Relaxed structures from a DFT study of gaseous IrF2Cl2; name: dichlorodifluoroiridium

They can include metastable forms and fragments. An ion may have rearranged or come apart. Learned potentials proposed many of the starting structures.

The neutral form of IrF2Cl2 (2 Cl, 2 F and 1 Ir atoms, quartet), relaxed in ωB97X-D3(BJ):
5
pbc="F F F"
Ir -0.001 0 0
F 1.697 -0.242 0.673
F -1.699 0.242 -0.674
Cl 0.054 2.112 0.629
Cl -0.052 -2.112 -0.628

The cation of IrF2Cl2 (2 Cl, 2 F and 1 Ir atoms, charge +1, singlet), relaxed in ωB97X-D3(BJ):
5
pbc="F F F"
Ir -0.094 -0.05 0.198
F 0.986 -0.494 1.571
F -1.89 0.022 0.327
Cl 0.589 1.812 -0.619
Cl 0.408 -1.29 -1.478

The anion of IrF2Cl2 (2 Cl, 2 F and 1 Ir atoms, charge -1, triplet), relaxed in ωB97X-D3(BJ):
5
pbc="F F F"
Ir 0 0 0
F 1.791 -0.17 0.485
F -1.791 0.171 -0.485
Cl -0.006 2.167 0.795
Cl 0.005 -2.168 -0.794
